Relaxed structures from a DFT study of AlCl adsorbed on Ru(0001)

They can include metastable forms and reference structures, such as a clean host or a free molecule. Learned potentials proposed many of the starting structures, and made any amorphous part.

A slab (AlClRu64), relaxed in rev-vdW-DF2 with the first 32 atoms held:
66
Lattice="10.8425 0 0 -5.4212 9.3898 0 0 0 22.5" pbc="T T F"
Ru 0 1.565 6
Ru 2.711 1.565 6
Ru 5.421 1.565 6
Ru 8.132 1.565 6
Ru -1.355 3.912 6
Ru 1.355 3.912 6
Ru 4.066 3.912 6
Ru 6.777 3.912 6
Ru -2.711 6.26 6
Ru 0 6.26 6
Ru 2.711 6.26 6
Ru 5.421 6.26 6
Ru -4.066 8.607 6
Ru -1.355 8.607 6
Ru 1.355 8.607 6
Ru 4.066 8.607 6
Ru 1.355 0.783 8.138
Ru 4.066 0.783 8.138
Ru 6.777 0.783 8.138
Ru 9.487 0.783 8.138
Ru 0 3.13 8.138
Ru 2.711 3.13 8.138
Ru 5.421 3.13 8.138
Ru 8.132 3.13 8.138
Ru -1.355 5.477 8.138
Ru 1.355 5.477 8.138
Ru 4.066 5.477 8.138
Ru 6.777 5.477 8.138
Ru -2.711 7.825 8.138
Ru 0 7.825 8.138
Ru 2.711 7.825 8.138
Ru 5.421 7.825 8.138
Ru 0.003 1.566 10.254
Ru 2.716 1.562 10.283
Ru 5.43 1.569 10.256
Ru 8.139 1.563 10.27
Ru -1.355 3.912 10.28
Ru 1.356 3.91 10.254
Ru 4.078 3.909 10.257
Ru 6.788 3.912 10.279
Ru -2.704 6.25 10.279
Ru 0.006 6.255 10.27
Ru 2.716 6.256 10.27
Ru 5.428 6.256 10.268
Ru -4.057 8.599 10.257
Ru -1.354 8.598 10.256
Ru 1.361 8.604 10.268
Ru 4.072 8.605 10.27
Ru 1.312 0.756 12.349
Ru 4.113 0.755 12.349
Ru 6.771 0.781 12.33
Ru 9.496 0.783 12.332
Ru 0.005 3.127 12.336
Ru 5.424 3.128 12.336
Ru 8.134 3.123 12.336
Ru 2.712 3.18 12.349
Ru -1.348 5.479 12.336
Ru 1.359 5.469 12.332
Ru 4.066 5.471 12.33
Ru 6.776 5.478 12.335
Ru -2.708 7.823 12.336
Ru -0.001 7.83 12.33
Ru 2.71 7.825 12.327
Ru 5.427 7.828 12.33
Al 2.716 1.562 14.314
Cl 2.699 1.566 16.414

A slab (AlClRu64), relaxed in rev-vdW-DF2 with the first 32 atoms held:
66
Lattice="10.8425 0 0 -5.4212 9.3898 0 0 0 22.5" pbc="T T F"
Ru 0 1.565 6
Ru 2.711 1.565 6
Ru 5.421 1.565 6
Ru 8.132 1.565 6
Ru -1.355 3.912 6
Ru 1.355 3.912 6
Ru 4.066 3.912 6
Ru 6.777 3.912 6
Ru -2.711 6.26 6
Ru 0 6.26 6
Ru 2.711 6.26 6
Ru 5.421 6.26 6
Ru -4.066 8.607 6
Ru -1.355 8.607 6
Ru 1.355 8.607 6
Ru 4.066 8.607 6
Ru 1.355 0.783 8.138
Ru 4.066 0.783 8.138
Ru 6.777 0.783 8.138
Ru 9.487 0.783 8.138
Ru 0 3.13 8.138
Ru 2.711 3.13 8.138
Ru 5.421 3.13 8.138
Ru 8.132 3.13 8.138
Ru -1.355 5.477 8.138
Ru 1.355 5.477 8.138
Ru 4.066 5.477 8.138
Ru 6.777 5.477 8.138
Ru -2.711 7.825 8.138
Ru 0 7.825 8.138
Ru 2.711 7.825 8.138
Ru 5.421 7.825 8.138
Ru 0.007 1.561 10.268
Ru 2.717 1.555 10.279
Ru 5.427 1.56 10.271
Ru 8.137 1.561 10.27
Ru -1.349 3.91 10.27
Ru 1.365 3.904 10.257
Ru 4.067 3.903 10.257
Ru 6.782 3.909 10.268
Ru -2.703 6.258 10.271
Ru 0.003 6.261 10.255
Ru 2.716 6.257 10.284
Ru 5.43 6.264 10.257
Ru -4.054 8.607 10.28
Ru -1.355 8.607 10.28
Ru 1.356 8.605 10.255
Ru 4.078 8.604 10.257
Ru 1.355 0.783 12.336
Ru 4.073 0.784 12.337
Ru 6.78 0.774 12.332
Ru 9.488 0.777 12.331
Ru 0.006 3.132 12.331
Ru 2.714 3.128 12.337
Ru 5.42 3.135 12.331
Ru 8.131 3.13 12.328
Ru 4.114 5.45 12.35
Ru -1.347 5.478 12.332
Ru 6.772 5.476 12.331
Ru -2.708 7.818 12.337
Ru 0.004 7.822 12.337
Ru 5.424 7.823 12.337
Ru 1.313 5.451 12.35
Ru 2.712 7.875 12.35
Al 2.716 6.257 14.316
Cl 2.709 6.263 16.417

A slab (AlClRu64), relaxed in rev-vdW-DF2 with the first 32 atoms held:
66
Lattice="10.8425 0 0 -5.4212 9.3898 0 0 0 22.5" pbc="T T F"
Ru 0 1.565 6
Ru 2.711 1.565 6
Ru 5.421 1.565 6
Ru 8.132 1.565 6
Ru -1.355 3.912 6
Ru 1.355 3.912 6
Ru 4.066 3.912 6
Ru 6.777 3.912 6
Ru -2.711 6.26 6
Ru 0 6.26 6
Ru 2.711 6.26 6
Ru 5.421 6.26 6
Ru -4.066 8.607 6
Ru -1.355 8.607 6
Ru 1.355 8.607 6
Ru 4.066 8.607 6
Ru 1.355 0.783 8.138
Ru 4.066 0.783 8.138
Ru 6.777 0.783 8.138
Ru 9.487 0.783 8.138
Ru 0 3.13 8.138
Ru 2.711 3.13 8.138
Ru 5.421 3.13 8.138
Ru 8.132 3.13 8.138
Ru -1.355 5.477 8.138
Ru 1.355 5.477 8.138
Ru 4.066 5.477 8.138
Ru 6.777 5.477 8.138
Ru -2.711 7.825 8.138
Ru 0 7.825 8.138
Ru 2.711 7.825 8.138
Ru 5.421 7.825 8.138
Ru 6.776 3.912 10.249
Ru 0.004 1.563 10.264
Ru 2.721 1.562 10.27
Ru 5.425 1.561 10.27
Ru 8.138 1.561 10.264
Ru -1.349 3.909 10.264
Ru 1.368 3.913 10.251
Ru 4.073 3.91 10.277
Ru -2.705 6.258 10.27
Ru 0.007 6.257 10.27
Ru 2.72 6.254 10.274
Ru 5.427 6.254 10.277
Ru -4.058 8.6 10.27
Ru -1.35 8.604 10.271
Ru 1.361 8.602 10.27
Ru 4.072 8.596 10.251
Ru 9.492 0.74 12.349
Ru 1.354 0.783 12.337
Ru 4.067 0.783 12.332
Ru 6.784 0.785 12.338
Ru 0.038 3.146 12.349
Ru 2.71 3.122 12.331
Ru 5.426 3.121 12.331
Ru 8.101 3.147 12.349
Ru -1.354 5.469 12.338
Ru 1.356 5.477 12.332
Ru 4.069 5.475 12.335
Ru 6.786 5.477 12.332
Ru -2.711 7.823 12.332
Ru 0.003 7.823 12.331
Ru 2.711 7.824 12.332
Ru 5.427 7.828 12.331
Al -1.351 2.342 14.335
Cl 9.485 2.341 16.435
